Relaxed point defects in Cu2MoO4 (Fddd)

Each is one defect in a periodic cell, named by the atoms that it adds and removes. Nearby atoms may have rearranged, and its site needn't be the most stable one. Unless it was free, the lattice is the bulk crystal's, which may come from another functional.

One Cu vacancy (Cu19Mo10O40, charge -1), relaxed in r2SCAN:
69
Lattice="0 0 9.9495 -8.9169 -4.63 4.9747 4.4584 -9.26 4.9747" pbc="T T T"
O -2.306 -2.481 2.358
Cu -1.116 -1.133 2.467
Cu 0.981 -3.303 2.594
O -0.055 -6.747 4.799
O -2.173 -4.848 4.803
Cu 1.292 -7.983 4.866
Cu -3.531 -3.625 4.868
Cu -5.582 -5.771 5.002
O -6.841 -4.495 5.146
O 2.101 -4.5 5.107
Cu -1.176 -1.238 5.109
O 0.113 -2.517 5.214
Mo -3.385 -8.049 6.242
Mo 1.155 -3.519 6.241
O -4.436 -9.025 7.287
O -2.422 -7.03 7.329
O 0.185 -4.532 7.328
Cu -1.124 -5.774 7.413
O -0.013 -0.089 7.374
O -0.166 -9.532 7.533
O -2.066 -2.054 7.543
Cu 1.187 -8.298 7.59
Cu -3.411 -3.297 7.591
O -6.719 -6.592 7.786
O 2.417 -6.979 7.869
O -4.649 -4.608 7.87
Mo -1.275 -10.544 8.517
Mo -0.95 -1.043 8.518
Mo -5.692 -5.634 8.886
O -2.295 -9.493 9.534
O 0.072 -2.094 9.53
O -0.32 -11.572 9.617
Cu -3.519 -8.168 9.816
Cu 1.279 -3.432 9.819
O -4.675 -6.746 9.858
Cu -5.558 -10.418 9.978
Cu -1.097 -5.762 9.998
O -6.635 -4.689 10.031
O -4.31 -11.704 10.123
O 2.026 -9.184 10.121
O 0.042 -7.164 10.082
O -2.26 -4.382 10.08
O -4.252 -2.378 10.124
Mo -3.346 -12.73 11.193
Mo 1.053 -8.133 11.169
Mo -3.281 -3.43 11.172
O 2.047 -7.089 12.203
O -4.271 -4.486 12.197
O -4.371 -13.695 12.262
O -2.316 -11.763 12.256
O 0.075 -9.086 12.298
O -6.705 -7.182 12.262
Cu -5.463 -5.855 12.311
Cu -1.127 -10.424 12.416
Cu -3.211 -8.283 12.536
O -2.065 -6.858 12.624
O -0.167 -4.727 12.624
O -4.433 -9.62 12.755
Mo -1.114 -5.795 13.685
Mo -5.455 -10.582 13.856
O 2.555 -9.28 14.6
O -6.472 -9.475 14.834
O -4.508 -11.526 14.999
Cu -1.038 -10.311 15.055
O -4.337 -7.072 15.06
O -2.337 -9.042 15.16
Cu -3.349 -12.729 16.161
O -2.216 -11.497 17.325
Cu -5.687 -10.344 17.288

One interstitial O atom (Cu20Mo10O41, charge -2), loosely relaxed in r2SCAN:
71
Lattice="0 0 9.9495 -8.9169 -4.63 4.9747 4.4584 -9.26 4.9747" pbc="T T T"
Cu 1.046 -3.349 2.461
Cu -1.199 -1.263 2.558
O -2.471 -2.595 2.704
Cu -3.186 -3.304 4.611
Cu 1.405 -7.781 4.808
O -0.045 -6.69 4.798
O -2.063 -4.759 4.837
O 2.083 -4.497 5.111
O -6.707 -4.375 5.218
O 0.194 -2.421 5.184
Cu -0.916 -0.955 5.442
Mo -3.388 -8.099 6.215
Mo 1.173 -3.448 6.225
O -2.371 -7.038 7.213
O -4.385 -9.085 7.313
O 0.173 -4.432 7.329
Cu -1.164 -5.677 7.393
O -0.246 -0.298 7.365
O -0.23 -9.49 7.526
Cu 1.102 -8.239 7.466
O -6.565 -6.71 7.524
Cu -3.293 -3.427 7.456
O -2.058 -2.105 7.513
O -4.515 -4.766 7.634
O 2.311 -6.885 7.686
Mo -1.176 -10.475 8.683
Mo -5.561 -5.767 8.658
Mo -1.133 -1.21 8.82
O 0.414 -1.793 9.535
O -2.134 -9.425 9.744
O -4.669 -6.874 9.718
O -6.606 -4.831 9.727
O -0.117 -11.36 9.781
Cu 1.376 -3.287 9.774
Cu -3.365 -8.112 9.877
Cu -5.569 -10.422 10.032
Cu -1.387 -6.054 10.041
O -0.028 -7.248 10.104
O -2.63 -4.765 10.145
O 2.138 -9.03 10.155
O -4.658 -2.716 10.246
O -2.07 -2.196 10.155
O -4.219 -11.605 10.255
Mo -3.256 -3.394 11.132
Mo 1.04 -8.143 11.21
Mo -3.356 -12.775 11.262
O -4.427 -13.835 12.203
O -6.624 -7.125 12.197
O 0.107 -9.221 12.272
O 1.929 -7.002 12.257
Cu -5.398 -5.788 12.344
O -4.208 -4.442 12.322
O -2.378 -11.874 12.463
Cu -1.042 -10.621 12.461
Cu -3.422 -8.064 12.518
O -4.632 -9.433 12.594
O -0.149 -4.711 12.572
O -2.097 -6.823 12.677
Mo -5.604 -10.456 13.679
Mo -1.094 -5.736 13.676
O 2.762 -8.94 14.555
O -4.562 -11.393 14.755
O -6.587 -9.462 14.774
Cu -3.294 -12.691 14.868
Cu -5.663 -5.848 14.938
Cu -1.329 -10.587 15.089
O -2.41 -9.134 15.11
O -4.401 -7.157 15.055
Cu -3.454 -12.881 17.448
Cu -5.69 -10.358 17.353
O -2.234 -11.544 17.687

One interstitial O atom (Cu20Mo10O41, charge -1, atomic moments summing to 1 μB), loosely relaxed in r2SCAN:
71
Lattice="0 0 9.9495 -8.9169 -4.63 4.9747 4.4584 -9.26 4.9747" pbc="T T T"
Cu -1.28 -1.318 2.409
Cu 1.062 -3.455 2.499
O -2.528 -2.631 2.883
Cu -3.25 -3.363 4.588
Cu 1.403 -7.768 4.82
O -0.069 -6.711 4.791
O -2.111 -4.808 4.856
O 2.089 -4.463 5.104
O 0.218 -2.362 5.148
O -6.725 -4.378 5.207
Cu -0.842 -0.863 5.301
Mo -3.39 -8.108 6.207
Mo 1.174 -3.41 6.206
O -2.354 -7.064 7.203
O -4.405 -9.071 7.309
Cu -1.161 -5.681 7.336
O 0.137 -4.387 7.275
O -0.258 -0.351 7.343
O -0.207 -9.541 7.532
Cu 1.057 -8.221 7.474
O -6.588 -6.791 7.602
O -4.556 -4.85 7.553
Cu -3.337 -3.512 7.601
O 2.268 -6.873 7.68
O -2.156 -2.19 7.889
Mo -1.188 -10.514 8.668
Mo -5.565 -5.802 8.664
Mo -1.069 -1.148 8.835
O 0.425 -1.806 9.556
O -2.151 -9.445 9.695
O -6.565 -4.809 9.727
O -0.175 -11.408 9.811
O -4.609 -6.823 9.754
O 2.326 -4.844 9.815
Cu 1.396 -3.288 9.824
Cu -3.342 -8.103 9.867
Cu -5.554 -10.388 10.032
Cu -1.321 -5.966 9.988
O 2.17 -8.995 10.131
O -0.027 -7.232 10.089
O -2.509 -4.612 10.068
O -4.513 -2.637 10.135
O -4.227 -11.6 10.261
O -1.904 -2.009 10.615
Mo -3.206 -3.344 11.122
Mo 1.04 -8.131 11.186
Mo -3.367 -12.776 11.258
O -4.448 -13.855 12.176
O 0.113 -9.244 12.21
O -6.633 -7.098 12.197
O -4.193 -4.412 12.245
O 1.912 -7.002 12.258
Cu -5.401 -5.754 12.323
Cu -1.069 -10.618 12.42
O -2.391 -11.888 12.469
Cu -3.437 -8.104 12.511
O -4.666 -9.45 12.576
O -0.208 -4.744 12.565
O -2.132 -6.848 12.675
Mo -5.628 -10.466 13.674
Mo -1.136 -5.771 13.68
O 2.776 -8.909 14.554
O -4.58 -11.425 14.726
Cu -3.302 -12.708 14.804
Cu -5.617 -5.806 14.94
O -4.392 -7.152 15.046
Cu -1.266 -10.561 15.053
O -2.423 -9.166 15.118
Cu -5.736 -10.32 17.345
Cu -3.435 -12.935 17.403
O -2.229 -11.581 17.648

One interstitial O atom (Cu20Mo10O41, charge -3, atomic moments summing to 0.9 μB), loosely relaxed in r2SCAN:
71
Lattice="0 0 9.9495 -8.9169 -4.63 4.9747 4.4584 -9.26 4.9747" pbc="T T T"
Cu 1.062 -3.343 2.463
Cu -1.177 -1.235 2.566
O -2.434 -2.553 2.658
Cu -3.27 -3.399 4.46
Cu 1.394 -7.789 4.82
O -0.036 -6.68 4.82
O -2.072 -4.784 4.825
O 2.088 -4.492 5.073
O 0.185 -2.451 5.148
O -6.741 -4.395 5.229
Cu -0.973 -1.032 5.535
Mo -3.378 -8.071 6.208
Mo 1.193 -3.436 6.199
O -2.357 -6.998 7.192
O -4.361 -9.057 7.322
O 0.229 -4.426 7.342
Cu -1.132 -5.652 7.392
Cu -3.277 -3.389 7.41
O -2.011 -2.083 7.355
O -0.234 -0.29 7.361
O -0.271 -9.449 7.536
Cu 1.068 -8.203 7.472
O -6.54 -6.7 7.477
O 2.306 -6.873 7.68
O -4.499 -4.719 7.653
Mo -5.548 -5.76 8.633
Mo -1.187 -10.449 8.71
Mo -1.165 -1.224 8.818
O 0.373 -1.85 9.546
O -4.659 -6.882 9.675
O -6.625 -4.866 9.7
O -0.124 -11.375 9.762
O -2.099 -9.401 9.825
Cu 1.351 -3.323 9.788
Cu -3.327 -8.08 9.897
Cu -5.576 -10.427 10.024
O -2.209 -2.275 9.982
O 2.14 -9.047 10.136
O 0.014 -7.256 10.072
Cu -1.378 -6.103 10.06
O -2.658 -4.87 10.249
O -4.226 -11.596 10.288
O -4.782 -2.764 10.37
Mo -3.27 -3.412 11.116
Mo 1.07 -8.145 11.2
Mo -3.347 -12.763 11.286
O -6.588 -7.07 12.104
O 1.973 -6.99 12.22
O -4.407 -13.804 12.257
O 0.132 -9.202 12.285
Cu -5.38 -5.721 12.345
O -2.335 -11.864 12.457
Cu -0.988 -10.625 12.484
Cu -3.428 -8.049 12.522
O -4.162 -4.398 12.51
O -4.634 -9.422 12.606
O -0.12 -4.719 12.578
O -2.063 -6.852 12.679
Mo -5.6 -10.462 13.682
Mo -1.082 -5.741 13.676
O 2.737 -8.956 14.572
O -4.553 -11.411 14.745
O -6.577 -9.471 14.785
Cu -3.306 -12.729 14.93
Cu -5.718 -5.881 14.884
Cu -1.368 -10.594 15.109
O -2.408 -9.111 15.102
O -4.415 -7.155 15.051
Cu -5.661 -10.337 17.349
Cu -3.462 -12.871 17.491
O -2.296 -11.495 17.751

O in place of one Cu atom (Cu19Mo10O41, charge -1), loosely relaxed in r2SCAN:
70
Lattice="0 0 9.9495 -8.9169 -4.63 4.9747 4.4584 -9.26 4.9747" pbc="T T T"
O -2.267 -2.506 2.373
Cu -1.064 -1.162 2.405
Cu 0.959 -3.348 2.632
O -0.076 -6.836 4.734
O -2.151 -5.001 4.882
Cu -5.572 -5.685 5.018
Cu -3.464 -3.76 4.957
Cu -0.605 -0.565 4.966
O 2.068 -4.333 5.112
O -6.831 -4.389 5.156
O 0.102 -2.276 5.223
Mo -3.351 -8.051 6.196
Mo 1.083 -3.347 6.226
O -4.284 -9.144 7.239
O -2.384 -7.036 7.278
O 0.067 -4.382 7.26
Cu -1.234 -5.637 7.366
Cu 1.048 -8.2 7.511
O -0.181 -9.54 7.579
O 2.252 -6.849 7.631
Cu -3.362 -3.441 7.593
O -6.723 -6.657 7.738
O -2.106 -2.139 7.651
O 0.009 -0.242 7.672
O -4.64 -4.708 7.756
Mo -1.111 -10.591 8.699
Mo -1.057 -1.174 8.709
Mo -5.554 -5.826 8.806
O -4.47 -7.001 9.563
O -0.069 -11.578 9.733
Cu -3.354 -8.373 9.829
O -0.139 -2.207 9.835
O -2.059 -9.625 9.861
Cu 1.064 -3.547 9.912
Cu -5.536 -10.221 10.013
Cu -1.086 -5.713 9.994
O -4.36 -11.596 10.149
O 2.055 -9.116 10.118
O 0.125 -7.057 10.097
O -2.376 -4.447 10.121
O -6.295 -5.034 10.171
O -4.255 -2.327 10.192
Mo -3.374 -12.641 11.19
Mo 1.099 -8.09 11.173
Mo -3.315 -3.418 11.225
O -4.42 -13.636 12.212
O 2.139 -7.123 12.248
O -2.377 -11.677 12.287
O 0.093 -9.049 12.283
O -6.807 -7.078 12.336
Cu -5.707 -5.608 12.284
O -4.331 -4.395 12.303
Cu -1.165 -10.342 12.385
Cu -3.273 -8.272 12.477
O -4.584 -9.531 12.612
O -2.113 -6.868 12.564
O -0.199 -4.752 12.636
Mo -5.646 -10.493 13.659
Mo -1.135 -5.864 13.657
O -6.593 -9.454 14.73
O 2.441 -9.393 14.76
Cu 1.124 -8.17 14.817
O -4.723 -11.489 14.861
O -4.041 -12.811 15.038
Cu -0.929 -10.167 15.021
O -2.304 -8.965 15.032
O -4.417 -7.079 15.116
Cu -3.223 -12.862 16.84
Cu -5.538 -10.441 17.339
O -2.133 -11.587 17.629

O in place of one Cu atom (Cu19Mo10O41, charge -3), loosely relaxed in r2SCAN:
70
Lattice="0 0 9.9495 -8.9169 -4.63 4.9747 4.4584 -9.26 4.9747" pbc="T T T"
O -2.313 -2.48 2.34
Cu 1.128 -3.699 2.495
Cu -1.117 -1.111 2.454
O 0.029 -6.799 4.798
O -2.106 -4.94 4.809
Cu -3.514 -3.791 4.92
Cu 1.305 -8.069 4.985
O -6.837 -4.361 5.03
Cu -5.57 -5.665 5.066
O 1.913 -4.409 5.108
Cu -0.305 -0.269 5.059
O 0.105 -2.158 5.204
Mo -3.484 -8.213 6.205
Mo 0.986 -3.33 6.191
O -2.49 -7.032 7.165
O -8.64 -4.593 7.224
O -0.134 -4.293 7.188
Cu -1.394 -5.609 7.316
O -0.169 -0.311 7.534
O -4.653 -4.874 7.643
Cu -3.397 -3.574 7.57
O -0.071 -9.531 7.7
Cu 1.38 -8.436 7.655
O -6.621 -6.959 7.698
O -4.182 -8.902 7.789
O 2.658 -7.186 7.805
O -2.254 -2.19 7.756
Mo -1.157 -10.556 8.673
Mo -5.617 -5.913 8.744
Mo -1.085 -1.226 8.683
O 2.026 -5.217 9.471
O -0.189 -11.644 9.689
Cu 0.97 -3.785 9.738
O -0.049 -2.278 9.693
O -2.124 -9.58 9.801
Cu -3.497 -8.334 9.756
O -6.602 -4.927 9.762
O -4.6 -6.848 9.883
Cu -5.718 -10.358 10.046
Cu -1.026 -5.732 9.968
O -2.309 -4.436 10.108
O -4.441 -11.658 10.237
O 0.012 -7.222 10.17
O -4.36 -2.461 10.212
O 2.073 -9.196 10.276
Mo -3.339 -12.685 11.17
Mo -3.312 -3.479 11.218
Mo 1.129 -8.09 11.252
O -2.235 -11.726 12.175
O 2.185 -6.976 12.16
O -6.812 -7.15 12.287
O -4.271 -4.546 12.271
Cu -1.077 -10.344 12.416
Cu -5.545 -5.85 12.36
O 0.187 -9.029 12.463
Cu -3.209 -8.456 12.539
O -0.213 -4.932 12.541
O -4.462 -9.761 12.705
O -2.114 -7.005 12.674
Mo -1.11 -5.958 13.689
Mo -5.386 -10.691 13.927
O -4.55 -12.213 14.74
O 2.52 -9.411 14.812
Cu -1.09 -10.338 15.069
O -2.122 -8.847 15.135
O -4.433 -7.067 15.158
O -4.52 -9.812 15.461
Cu -3.3 -11.811 16.072
Cu -5.494 -10.242 17.384
O -2.164 -11.457 17.474

O in place of one Cu atom (Cu19Mo10O41, charge -2, atomic moments summing to 1 μB), loosely relaxed in r2SCAN:
70
Lattice="0 0 9.9495 -8.9169 -4.63 4.9747 4.4584 -9.26 4.9747" pbc="T T T"
O -2.31 -2.497 2.32
Cu -1.104 -1.142 2.354
Cu 1.049 -3.642 2.507
O 0.001 -6.806 4.786
O -2.175 -4.976 4.804
Cu -3.56 -3.794 4.904
O -6.812 -4.396 5.048
Cu -0.261 -0.253 5.049
Cu -5.578 -5.738 5.062
O 1.928 -4.434 5.142
O 0.098 -2.181 5.22
Mo -3.454 -8.207 6.243
Mo 0.998 -3.344 6.206
O -2.486 -7.01 7.166
O -8.666 -4.575 7.216
O -0.111 -4.297 7.217
Cu -1.388 -5.591 7.336
O -0.211 -0.311 7.506
Cu -3.461 -3.573 7.563
O -0.04 -9.52 7.711
Cu 1.421 -8.439 7.669
O -6.668 -6.938 7.693
O -4.71 -4.876 7.652
O -2.277 -2.221 7.745
O -4.236 -8.846 7.811
O 2.658 -7.147 7.848
Mo -1.144 -10.521 8.683
Mo -1.115 -1.24 8.659
Mo -5.69 -5.892 8.755
O 2.152 -5.12 9.553
O -0.209 -11.616 9.719
O -6.715 -4.91 9.749
O -0.059 -2.272 9.67
O -2.132 -9.516 9.767
Cu -3.548 -8.309 9.757
Cu 1.014 -3.739 9.759
O -4.674 -6.831 9.895
Cu -1.012 -5.752 9.989
Cu -5.689 -10.359 10.054
O 0.089 -7.203 10.149
O -2.31 -4.468 10.105
O -4.417 -11.662 10.209
O 2.152 -9.176 10.232
O -4.352 -2.474 10.189
Mo -3.327 -12.697 11.155
Mo 1.183 -8.094 11.228
Mo -3.312 -3.495 11.201
O -2.25 -11.714 12.161
O 2.189 -6.965 12.168
O -6.801 -7.162 12.294
O -4.273 -4.549 12.264
Cu -1.06 -10.353 12.382
O 0.22 -9.053 12.398
Cu -5.505 -5.889 12.366
Cu -3.191 -8.441 12.527
O -2.098 -6.999 12.628
O -0.247 -4.906 12.554
O -4.418 -9.746 12.779
Mo -1.137 -5.953 13.685
Mo -5.363 -10.69 13.948
O -4.503 -12.258 14.728
O 2.479 -9.436 14.792
Cu 1.233 -8.123 14.906
Cu -1.02 -10.299 15.044
O -2.125 -8.861 15.146
O -4.491 -7.188 15.17
O -4.406 -10.021 15.61
Cu -3.3 -11.688 16.042
Cu -5.501 -10.215 17.402
O -2.141 -11.421 17.474

Cu in place of one O atom (Cu21Mo10O39, charge +1), loosely relaxed in r2SCAN:
70
Lattice="0 0 9.9495 -8.9169 -4.63 4.9747 4.4584 -9.26 4.9747" pbc="T T T"
O -2.236 -2.368 2.316
Cu -1.064 -0.999 2.511
Cu 1.025 -3.502 2.586
O -0.212 -6.917 4.827
O -2.184 -4.832 4.808
Cu -3.599 -3.658 4.825
Cu -5.553 -5.715 5.018
O -6.921 -4.539 5.143
O 2.081 -4.519 5.141
Cu -0.953 -1.018 5.168
O 0.238 -2.392 5.262
Mo -3.346 -7.959 6.301
Mo 1.234 -3.447 6.277
O -2.298 -6.935 7.264
O 0.24 -4.382 7.419
O -4.366 -8.83 7.488
Cu -1.104 -5.595 7.455
Cu -3.409 -3.529 7.519
O -0.179 -9.483 7.635
Cu 1.253 -8.348 7.619
O -4.682 -4.819 7.612
O -0.177 -0.262 7.557
O -6.708 -6.77 7.65
O -2.16 -2.229 7.683
O 2.522 -7.07 7.879
Mo -1.3 -10.45 8.608
Mo -5.735 -5.739 8.717
Mo -1.107 -1.246 8.711
O -0.386 -11.579 9.614
O -6.776 -4.666 9.648
O -2.249 -9.4 9.673
O -0.049 -2.268 9.701
Cu -3.553 -8.116 9.837
O -4.754 -6.72 9.853
Cu 1.145 -3.652 9.875
Cu -5.581 -10.434 9.997
O -4.364 -11.757 10.106
O 2.15 -9.063 10.135
Cu -0.989 -5.673 10.076
O -2.262 -4.389 10.142
O -4.232 -2.373 10.125
O 0.15 -7.075 10.191
Mo -3.319 -12.691 11.183
Mo 1.184 -8.05 11.239
Mo -3.242 -3.371 11.207
O -2.194 -11.658 12.054
O 2.239 -7.026 12.224
Cu -0.962 -10.376 12.323
O -6.561 -7.163 12.272
Cu -5.346 -5.816 12.328
O -4.254 -4.364 12.286
O 0.243 -9.032 12.392
O -4.254 -13.56 12.485
Cu -3.382 -8.177 12.467
O -2.186 -6.823 12.622
O -0.148 -4.877 12.65
O -4.449 -9.634 12.667
Mo -1.175 -5.859 13.715
Mo -5.424 -10.57 13.784
Cu -3.93 -12.782 14.391
O -6.441 -9.547 14.809
O 2.408 -9.47 14.787
Cu 1.055 -8.237 14.869
Cu -0.943 -10.244 14.98
O -4.33 -7.039 15.121
O -2.422 -9.16 15.225
Cu -3.508 -10.835 15.563
Cu -3.616 -12.665 17.215
Cu -5.433 -10.318 17.269
O -2.379 -11.282 17.358

Cu in place of one O atom (Cu21Mo10O39, charge -1), loosely relaxed in r2SCAN:
70
Lattice="0 0 9.9495 -8.9169 -4.63 4.9747 4.4584 -9.26 4.9747" pbc="T T T"
O -2.518 -2.255 2.215
Cu 1.543 -3.672 2.518
Cu -1.242 -0.989 2.489
O -1.968 -4.579 4.732
Cu 1.145 -7.862 4.949
O -0.126 -6.601 4.872
Cu -3.139 -3.254 4.978
O 0.142 -2.412 5.115
Cu -1.112 -1.082 5.134
O -6.768 -4.63 5.473
Mo -3.27 -8.261 6.114
Mo 1.147 -3.44 6.15
O -2.331 -7.116 7.101
O 0.107 -4.438 7.18
O -4.127 -9.271 7.32
Cu -1.144 -5.752 7.281
O -6.003 -7.091 7.393
Cu 1.048 -8.182 7.561
O 2.299 -6.874 7.646
O -4.289 -4.759 7.57
Cu -2.991 -3.482 7.584
O -0.252 -9.444 7.695
O -1.822 -2.087 7.675
O -2.13 -11.616 8.011
Mo -5.224 -5.933 8.53
Mo -1.041 -0.957 8.821
Mo -1.117 -10.47 8.865
O -6.486 -5.149 9.423
O 2.026 -4.517 9.544
O -4.264 -6.704 9.807
O 0.001 -11.309 9.96
O -2.059 -9.497 10.024
O -6.762 -9.082 10.04
Cu -3.086 -8.032 10.001
Cu -1.237 -5.723 9.97
Cu 1.031 -3.108 10.002
Cu -5.643 -10.546 10.072
O 0.033 -7.022 10.145
O -2.398 -4.314 10.078
O 2.054 -9.054 10.187
O -4.685 -2.594 10.221
O -0.176 -1.784 10.159
O -4.426 -11.896 10.307
Mo 1.046 -8.019 11.217
Mo -3.466 -3.404 11.191
Mo -3.343 -12.8 11.38
O -6.791 -7.053 12.199
O -2.322 -11.692 12.298
O 0.066 -8.989 12.322
O 2.069 -7.039 12.298
Cu -1.175 -10.303 12.379
Cu -5.47 -5.833 12.419
O -4.252 -4.491 12.362
O -4.599 -9.29 12.497
O -4.292 -13.703 12.645
Cu -3.433 -7.889 12.557
O -2.081 -6.662 12.637
O 0.056 -4.723 12.564
Mo -5.884 -10.095 13.43
Mo -1.028 -5.641 13.637
Cu -3.56 -13.304 14.594
O 2.215 -9.276 14.677
O -4.33 -7.351 14.932
Cu -4.527 -11.261 15.047
O -2.25 -9.311 15.092
Cu -5.661 -6.062 15.087
Cu -2.106 -11.308 15.159
Cu -3.473 -12.487 16.826
Cu -5.406 -10.56 17.265
O -4.42 -13.839 17.836

Cu in place of one O atom (Cu21Mo10O39, charge -2, atomic moments summing to 0.8 μB), loosely relaxed in r2SCAN:
70
Lattice="0 0 9.9495 -8.9169 -4.63 4.9747 4.4584 -9.26 4.9747" pbc="T T T"
O -2.508 -2.245 2.223
Cu 1.57 -3.681 2.476
Cu -1.237 -0.973 2.503
O -1.953 -4.563 4.731
O -0.105 -6.586 4.88
Cu 1.166 -7.853 4.957
Cu -3.134 -3.247 4.988
O 0.141 -2.409 5.112
Cu -1.108 -1.073 5.161
O -6.743 -4.654 5.484
Mo -3.265 -8.264 6.134
Mo 1.155 -3.434 6.144
O -2.322 -7.103 7.108
O 0.113 -4.429 7.175
O -4.126 -9.259 7.344
Cu -1.135 -5.743 7.29
O -5.973 -7.101 7.385
Cu 1.046 -8.215 7.57
O 2.266 -6.887 7.631
O -4.278 -4.76 7.562
Cu -2.963 -3.507 7.592
O -0.26 -9.469 7.704
O -1.798 -2.109 7.679
O -2.144 -11.643 8.018
Mo -5.212 -5.937 8.524
Mo -1.033 -0.968 8.83
Mo -1.134 -10.492 8.869
O -6.486 -5.161 9.406
O 2.045 -4.527 9.55
O -4.248 -6.688 9.813
O -0.02 -11.33 9.971
O -2.084 -9.516 10.018
O -6.758 -9.067 10.021
Cu -3.089 -8.034 10.018
Cu -1.242 -5.699 9.975
Cu 1.052 -3.113 9.964
Cu -5.647 -10.539 10.051
O 0.008 -7.014 10.139
O -2.4 -4.285 10.07
O 2.029 -9.079 10.234
O -0.158 -1.794 10.162
O -4.445 -11.904 10.273
O -4.7 -2.582 10.25
Mo 1.008 -8.012 11.232
Mo -3.466 -3.389 11.201
Mo -3.352 -12.811 11.349
O -6.8 -7.021 12.181
O -2.36 -11.695 12.302
O 0.004 -8.984 12.327
O 2.024 -7.026 12.319
Cu -1.251 -10.28 12.408
Cu -5.469 -5.819 12.429
O -4.237 -4.487 12.375
O -4.604 -9.238 12.465
Cu -3.396 -7.885 12.581
O -2.06 -6.645 12.647
O 0.065 -4.705 12.558
O -4.284 -13.694 12.652
Mo -5.864 -10.115 13.394
Mo -1.004 -5.625 13.642
Cu -3.552 -13.309 14.59
O 2.205 -9.294 14.676
O -4.297 -7.353 14.917
Cu -4.544 -11.28 15
Cu -2.13 -11.321 15.13
Cu -5.643 -6.084 15.074
O -2.221 -9.328 15.152
Cu -3.52 -12.462 16.824
Cu -5.405 -10.581 17.193
O -4.407 -13.849 17.853

Mo in place of one Cu atom (Cu19Mo11O40, charge +5), loosely relaxed in r2SCAN:
70
Lattice="0 0 9.9495 -8.9169 -4.63 4.9747 4.4584 -9.26 4.9747" pbc="T T T"
O -2.445 -2.382 2.191
Cu -1.119 -1.146 2.411
Cu 0.889 -3.356 2.685
O -0.175 -6.796 4.7
O -2.233 -4.828 4.801
Cu -3.586 -3.598 4.776
Cu -1.028 -1.094 5.125
Cu -5.379 -5.701 5.172
O 0.226 -2.424 5.188
O -6.563 -4.354 5.529
Mo -3.343 -8.226 6.129
Mo 1.169 -3.498 6.256
O -2.259 -7.232 7.078
O -4.402 -9.036 7.28
Cu -1.123 -5.822 7.252
O 0.127 -4.504 7.285
O -0.209 -9.534 7.41
Cu 1.123 -8.259 7.496
Cu -3.229 -3.759 7.523
O -0.161 -0.317 7.62
O -4.614 -4.937 7.687
O -2.115 -2.333 7.697
O 2.431 -7.018 7.786
O -6.808 -6.652 7.863
Mo -1.305 -10.532 8.41
Mo -1.141 -1.288 8.732
Mo -5.704 -5.708 8.831
O -2.322 -9.493 9.371
O -0.367 -11.534 9.491
Cu -3.61 -8.236 9.746
O -4.744 -6.783 9.849
O 2.365 -4.929 9.774
O -6.591 -4.325 9.81
O -0.131 -2.252 9.83
Cu 1.059 -3.648 9.903
Cu -1.051 -5.643 9.965
O 2.189 -9.014 10.142
O 0.164 -7.006 10.054
O -2.415 -4.429 10.084
O -4.694 -2.468 10.141
Cu -5.361 -10.317 10.176
O -6.742 -9.129 10.158
O -4.056 -11.58 10.395
Mo -3.419 -3.444 11.142
Mo 1.113 -8.024 11.153
Mo -3.187 -12.649 11.48
O 0.057 -9.034 12.152
O -4.324 -13.713 12.261
O -6.732 -7.181 12.342
O 2.047 -7.054 12.326
O -4.326 -4.466 12.251
Cu -5.456 -5.889 12.418
Cu -1.131 -10.31 12.527
Cu -3.504 -8.122 12.483
O -0.3 -4.734 12.54
O -2.258 -6.799 12.59
O -4.614 -9.564 12.652
O -2.282 -11.678 12.92
Mo -1.236 -5.786 13.627
Mo -5.521 -10.585 13.762
Cu 1.171 -8.027 14.625
O 2.249 -9.502 14.704
O -4.214 -11.513 14.787
Mo -2.32 -11.685 14.949
O -4.311 -7.196 15.024
O -2.392 -9.559 15.116
Cu -0.408 -9.753 15.191
O -2.238 -11.533 16.988
Cu -3.416 -12.899 17.319
Cu -5.716 -10.285 17.431

Mo in place of one Cu atom (Cu19Mo11O40, charge +3, atomic moments summing to 1.8 μB), loosely relaxed in r2SCAN:
70
Lattice="0 0 9.9495 -8.9169 -4.63 4.9747 4.4584 -9.26 4.9747" pbc="T T T"
O -2.46 -2.421 2.242
Cu -1.163 -1.149 2.409
Cu 0.937 -3.324 2.652
O -0.158 -6.787 4.708
O -2.217 -4.799 4.789
Cu -3.53 -3.523 4.817
Cu -5.394 -5.733 5.125
Cu -1.16 -1.223 5.082
O 2.165 -4.507 5.166
O 0.135 -2.507 5.177
O -6.578 -4.381 5.466
Mo -3.363 -8.23 6.141
Mo 1.13 -3.536 6.239
O -2.318 -7.235 7.137
O -4.453 -9.048 7.252
Cu -1.163 -5.847 7.315
O 0.127 -4.57 7.276
O -0.172 -9.505 7.41
Cu 1.193 -8.272 7.499
Cu -3.212 -3.69 7.492
O -2.064 -2.28 7.634
O -4.566 -4.897 7.677
O 2.468 -7.003 7.773
O -6.773 -6.613 7.827
O -0.096 -0.265 7.759
Mo -1.275 -10.486 8.43
Mo -5.675 -5.663 8.809
Mo -1.123 -1.285 8.759
O -2.303 -9.433 9.381
O -0.339 -11.483 9.526
Cu -3.57 -8.157 9.763
O -6.571 -4.36 9.786
O -0.146 -2.303 9.836
O -4.741 -6.732 9.872
Cu 1.079 -3.672 9.92
Cu -1.117 -5.691 9.983
Cu -5.36 -10.315 10.128
O 2.102 -9.105 10.119
O 0.112 -7.043 10.087
O -2.442 -4.431 10.095
O -4.647 -2.454 10.159
O -4.062 -11.588 10.335
Mo 1.084 -8.075 11.152
Mo -3.445 -3.463 11.174
Mo -3.211 -12.679 11.425
O -4.362 -13.735 12.199
O 0.038 -9.071 12.176
O -6.802 -7.186 12.32
O 2.051 -7.121 12.311
O -4.362 -4.501 12.26
Cu -5.524 -5.898 12.414
Cu -1.142 -10.373 12.483
Cu -3.474 -8.069 12.457
O -4.612 -9.491 12.627
O -2.214 -6.759 12.57
O -0.247 -4.712 12.576
O -2.323 -11.735 12.812
Mo -1.206 -5.761 13.636
Mo -5.486 -10.547 13.738
O 2.245 -9.518 14.736
Cu 1.188 -8.022 14.655
O -4.255 -11.473 14.763
O -6.517 -9.577 14.794
Mo -2.297 -11.654 14.932
O -4.29 -7.199 14.993
O -2.368 -9.507 15.144
Cu -0.401 -9.749 15.218
O -2.195 -11.489 17.076
Cu -5.714 -10.344 17.41
Cu -3.354 -12.85 17.462
